Relaxed structures: P-3m1 Ge2Sb2Te5(0001) on C2/c GdNbO4(010)

5 cells of Ge2Sb2Te5(0001) on 3 of GdNbO4(010), with [1-100] along [102]; the film is strained by +5.0% and −0.9% in the plane and −1.8% along its normal. The learned potential PET-MAD placed the film on the substrate, for up to three pairs of terminations. DFT then relaxed up to 6 Å on each side of the interface, with the rest of the substrate held and the rest of the film rigid, and the same atoms of each slab alone.

The strained slab of P-3m1 Ge2Sb2Te5(0001) alone (20 Ge, 20 Sb and 50 Te atoms), relaxed in r2SCAN+rVV10:
90
Lattice="5.4927 5.3099 0 -9.7922 5.3099 0 0 0 44.8" pbc="T T F"
Te -2.74 1.708 6.877
Te 1.416 2.77 6.877
Te -5.558 4.894 6.877
Te -1.402 5.956 6.877
Te -4.221 9.142 6.877
Sb -0.322 1.136 8.546
Sb -3.141 4.322 8.546
Sb 1.015 5.384 8.546
Sb -5.959 7.508 8.546
Sb -1.804 8.57 8.546
Te -0.808 3.456 10.527
Te 3.347 4.518 10.527
Te -7.782 5.58 10.527
Te -3.627 6.642 10.527
Te 0.529 7.704 10.527
Ge -2.493 1.909 12.189
Ge 1.662 2.971 12.189
Ge -5.312 5.095 12.189
Ge -1.156 6.157 12.189
Ge -3.975 9.343 12.189
Te -0.254 0.955 13.89
Te -3.073 4.141 13.89
Te 1.083 5.203 13.89
Te -5.891 7.327 13.89
Te -1.736 8.389 13.89
Ge -4.823 2.616 15.585
Ge -0.668 3.678 15.585
Ge 3.488 4.74 15.585
Ge -7.642 5.802 15.585
Ge -3.486 6.864 15.585
Te -2.569 1.677 17.228
Te 1.586 2.739 17.228
Te -5.388 4.863 17.228
Te -1.232 5.925 17.228
Te -4.05 9.111 17.228
Sb -0.156 1.123 19.219
Sb -2.974 4.309 19.219
Sb 1.181 5.371 19.219
Sb -5.793 7.495 19.219
Sb -1.637 8.557 19.219
Te -0.665 3.477 20.868
Te 3.491 4.539 20.868
Te -7.638 5.601 20.868
Te -3.483 6.663 20.868
Te 0.673 7.725 20.868
Te -2.615 1.714 23.894
Te 1.54 2.776 23.894
Te -5.434 4.9 23.894
Te -1.278 5.962 23.894
Te -4.097 9.148 23.894
Sb -0.231 1.138 25.565
Sb -3.049 4.324 25.565
Sb 1.107 5.386 25.565
Sb -5.867 7.51 25.565
Sb -1.712 8.572 25.565
Te -0.769 3.46 27.56
Te 3.386 4.522 27.56
Te -7.743 5.584 27.56
Te -3.588 6.646 27.56
Te 0.568 7.708 27.56
Ge -2.493 1.909 29.214
Ge 1.662 2.971 29.214
Ge -5.312 5.095 29.214
Ge -1.156 6.157 29.214
Ge -3.975 9.343 29.214
Te -0.254 0.955 30.915
Te -3.073 4.141 30.915
Te 1.083 5.203 30.915
Te -5.891 7.327 30.915
Te -1.736 8.389 30.915
Ge -4.823 2.616 32.61
Ge -0.668 3.678 32.61
Ge 3.488 4.74 32.61
Ge -7.642 5.802 32.61
Ge -3.486 6.864 32.61
Te -2.527 1.67 34.269
Te 1.628 2.732 34.269
Te -5.346 4.856 34.269
Te -1.19 5.918 34.269
Te -4.009 9.104 34.269
Sb -0.082 1.103 36.252
Sb -2.9 4.289 36.252
Sb 1.255 5.351 36.252
Sb -5.719 7.475 36.252
Sb -1.563 8.537 36.252
Te -0.587 3.434 37.923
Te 3.569 4.496 37.923
Te -7.56 5.558 37.923
Te -3.405 6.62 37.923
Te 0.751 7.682 37.923
